Relaxed surfaces of Ba11CsTh4Zn8Au24 (Cmmm)

Miller indices refer to the conventional cell with roughly a = 9.4 Å, b = 16.3 Å, c = 16.9 Å. A slab's termination, or an adsorbate's site, needn't be the most stable one. Unless it was free, the lattice is the bulk crystal's, which may come from another functional.

A (001) slab with Au12Cs8Th4Zn4 beyond the crystal's formula (Au36Ba11Cs9Th8Zn12), relaxed in r2SCAN:
76
Lattice="9.4158 0 0 -4.6624 8.1804 0 0 0 41.2708" pbc="T T F"
Cs 4.708 0 7.932
Cs -2.331 4.09 7.932
Cs 2.377 4.09 7.928
Cs 0 0 8.103
Zn 4.724 2.726 10.528
Zn 0.029 5.454 10.528
Au 2.461 1.42 10.573
Au 6.98 1.415 10.583
Au 0.015 2.842 10.573
Au 4.739 5.339 10.573
Au -2.227 6.765 10.583
Au 2.292 6.761 10.573
Th 0 0 12.18
Th 4.708 0 12.173
Th -2.331 4.09 12.173
Th 2.377 4.09 12.17
Au 2.457 1.418 13.839
Au 6.985 1.412 13.843
Au 0.015 2.837 13.839
Au 4.738 5.343 13.839
Au -2.232 6.768 13.843
Au 2.296 6.763 13.839
Zn 4.725 2.726 13.86
Zn 0.029 5.455 13.86
Ba 0 0 16.168
Ba 4.708 0 16.193
Ba -2.331 4.09 16.193
Ba 2.377 4.09 16.188
Au 2.469 1.393 18.325
Au -0.012 2.835 18.325
Au 4.765 5.346 18.325
Au 2.285 6.787 18.325
Zn 4.714 2.732 18.359
Zn 0.04 5.448 18.359
Au 6.951 1.432 18.473
Au -2.198 6.748 18.473
Ba 0 0 20.635
Ba 4.708 0 20.635
Ba -2.331 4.09 20.635
Cs 2.377 4.09 20.635
Au 6.951 1.432 22.798
Au -2.198 6.748 22.798
Au 2.469 1.393 22.946
Zn 4.714 2.732 22.911
Au -0.012 2.835 22.946
Au 4.765 5.346 22.946
Zn 0.04 5.448 22.911
Au 2.285 6.787 22.946
Ba 0 0 25.102
Ba 4.708 0 25.078
Ba -2.331 4.09 25.078
Ba 2.377 4.09 25.083
Au 2.457 1.418 27.432
Au 6.985 1.412 27.428
Zn 4.725 2.726 27.411
Au 0.015 2.837 27.432
Au 4.738 5.343 27.432
Zn 0.029 5.455 27.411
Au -2.232 6.768 27.428
Au 2.296 6.763 27.432
Th 0 0 29.091
Th 4.708 0 29.098
Th -2.331 4.09 29.098
Th 2.377 4.09 29.101
Au 2.461 1.42 30.697
Au 6.98 1.415 30.688
Zn 4.724 2.726 30.743
Au 0.015 2.842 30.697
Au 4.739 5.339 30.697
Zn 0.029 5.454 30.743
Au -2.227 6.765 30.688
Au 2.292 6.761 30.697
Cs 0 0 33.168
Cs 4.708 0 33.339
Cs -2.331 4.09 33.339
Cs 2.377 4.09 33.343

A (001) slab with Au12Ba2Cs6Th4Zn4 beyond the crystal's formula (Au36Ba13Cs7Th8Zn12), relaxed in r2SCAN:
76
Lattice="9.4158 0 0 -4.6624 8.1804 0 0 0 41.2708" pbc="T T F"
Cs 4.708 0 7.904
Cs -2.331 4.09 7.904
Cs 2.377 4.09 7.901
Ba 0 0 8.636
Zn 4.726 2.725 10.55
Zn 0.027 5.455 10.55
Au 2.461 1.42 10.56
Au 6.984 1.413 10.572
Au 0.015 2.841 10.56
Au 4.738 5.339 10.56
Au -2.23 6.767 10.572
Au 2.293 6.76 10.56
Th 4.708 0 12.166
Th -2.331 4.09 12.166
Th 2.377 4.09 12.162
Th 0 0 12.278
Au 2.461 1.42 13.85
Au 0.015 2.841 13.85
Au 4.738 5.339 13.85
Au 2.292 6.76 13.85
Au 6.981 1.415 13.852
Zn 4.724 2.726 13.851
Zn 0.029 5.454 13.851
Au -2.227 6.765 13.852
Ba 0 0 16.192
Ba 4.708 0 16.195
Ba -2.331 4.09 16.195
Ba 2.377 4.09 16.191
Au 2.469 1.394 18.332
Au -0.012 2.835 18.332
Au 4.765 5.345 18.332
Au 2.284 6.787 18.332
Zn 4.715 2.731 18.359
Zn 0.038 5.449 18.359
Au 6.952 1.432 18.477
Au -2.199 6.749 18.477
Ba 0 0 20.635
Ba 4.708 0 20.635
Ba -2.331 4.09 20.635
Cs 2.377 4.09 20.635
Au 6.952 1.432 22.794
Au -2.199 6.749 22.794
Au 2.469 1.394 22.939
Zn 4.715 2.731 22.912
Au -0.012 2.835 22.939
Au 4.765 5.345 22.939
Zn 0.038 5.449 22.912
Au 2.284 6.787 22.939
Ba 0 0 25.079
Ba 4.708 0 25.076
Ba -2.331 4.09 25.076
Ba 2.377 4.09 25.079
Au 2.461 1.42 27.421
Au 6.981 1.415 27.419
Zn 4.724 2.726 27.42
Au 0.015 2.841 27.421
Au 4.738 5.339 27.421
Zn 0.029 5.454 27.42
Au -2.227 6.765 27.419
Au 2.292 6.76 27.421
Th 0 0 28.992
Th 4.708 0 29.105
Th -2.331 4.09 29.105
Th 2.377 4.09 29.109
Au 2.461 1.42 30.711
Au 6.984 1.413 30.699
Zn 4.726 2.725 30.721
Au 0.015 2.841 30.711
Au 4.738 5.339 30.711
Zn 0.027 5.455 30.721
Au -2.23 6.767 30.699
Au 2.293 6.76 30.711
Ba 0 0 32.635
Cs 4.708 0 33.367
Cs -2.331 4.09 33.367
Cs 2.377 4.09 33.37
